Relaxed crystal structures

Nd2Ni8B2H (Cmm2), relaxed in r2SCAN:
{"group": "Cmm2", "cell": {"a": 5.026, "b": 8.873, "c": 6.911}, "sites": [["Nd", "2a", 0, 0, 0], ["Nd", "2a", 0, 0, 0.5011], ["Ni", "4e", 0, 0.3179, -0.0021], ["B", "4e", 0, 0.3357, 0.4997], ["Ni", "2b", 0, 0.5, 0.2909], ["Ni", "2b", 0, 0.5, 0.708], ["Ni", "4c", 0.25, 0.25, 0.2986], ["Ni", "4c", 0.25, 0.25, 0.7018], ["H", "2b", 0, 0.5, 0.0436]]}

SrNi4B (P6/mmm), relaxed in r2SCAN:
{"group": "P6/mmm", "cell": {"a": 5.134, "c": 6.777}, "sites": [["Sr", "1a", 0, 0, 0], ["Sr", "1b", 0, 0, 0.5], ["Ni", "2c", "1/3", "2/3", 0], ["Ni", "6i", 0.5, 0, 0.2968], ["B", "2d", "1/3", "2/3", 0.5]]}

SrNi4B (Imma), relaxed in r2SCAN:
{"group": "Imma", "cell": {"a": 5.133, "b": 6.767, "c": 26.699}, "sites": [["Sr", "4e", 0, 0.25, 0.1655], ["Sr", "4e", 0, 0.25, 0.5084], ["Sr", "4e", 0, 0.25, 0.8298], ["Ni", "4a", 0, 0, 0], ["Ni", "4e", 0, 0.25, 0.615], ["Ni", "4e", 0, 0.25, 0.72], ["Ni", "4e", 0, 0.25, 0.9351], ["Ni", "8g", 0.25, 0.0476, 0.25], ["Ni", "8h", 0, 0.0509, 0.3339], ["Ni", "16j", 0.2511, 0.0535, 0.4188], ["B", "4e", 0, 0.25, 0.0489], ["B", "4e", 0, 0.25, 0.2776], ["B", "4e", 0, 0.25, 0.3901]]}

SrCaNi4 (F-43m), relaxed in r2SCAN:
{"group": "F-43m", "cell": {"a": 7.238}, "sites": [["Sr", "4a", 0, 0, 0], ["Ca", "4c", 0.25, 0.25, 0.25], ["Ni", "16e", 0.6243, 0.6243, 0.6243]]}

SrNi4B (Pnma), relaxed in r2SCAN:
{"group": "Pnma", "cell": {"a": 5.556, "b": 5.163, "c": 10.912}, "sites": [["Sr", "4c", 0.1975, 0.25, 0.1649], ["Ni", "4c", 0.0949, 0.25, 0.736], ["Ni", "4c", 0.4401, 0.25, 0.5593], ["Ni", "8d", 0.1795, 0.513, 0.4187], ["B", "4c", 0.0947, 0.25, 0.5492]]}

CaNi4Al (Cmmm), relaxed in PBEsol:
{"group": "Cmmm", "cell": {"a": 4.933, "b": 8.494, "c": 3.94}, "sites": [["Ca", "2a", 0, 0, 0], ["Ni", "4i", 0, 0.3262, 0], ["Ni", "4f", 0.25, 0.25, 0.5], ["Al", "2c", 0.5, 0, 0.5]]}

NdThNi4 (P6/mmm), relaxed in PBEsol:
{"group": "P6/mmm", "cell": {"a": 4.018, "c": 7.6}, "sites": [["Th", "1a", 0, 0, 0], ["Nd", "1b", 0, 0, 0.5], ["Ni", "4h", "1/3", "2/3", 0.2364]]}

CaNi4B (P6/mmm), relaxed in PBEsol:
{"group": "P6/mmm", "cell": {"a": 4.954, "c": 13.58}, "sites": [["Ca", "2e", 0, 0, 0.133], ["Ca", "2e", 0, 0, 0.3831], ["Ni", "3f", 0.5, 0, 0], ["Ni", "4h", "1/3", "2/3", 0.1413], ["Ni", "6i", 0.5, 0, 0.2873], ["Ni", "3g", 0.5, 0, 0.5], ["B", "4h", "1/3", "2/3", 0.3901]]}
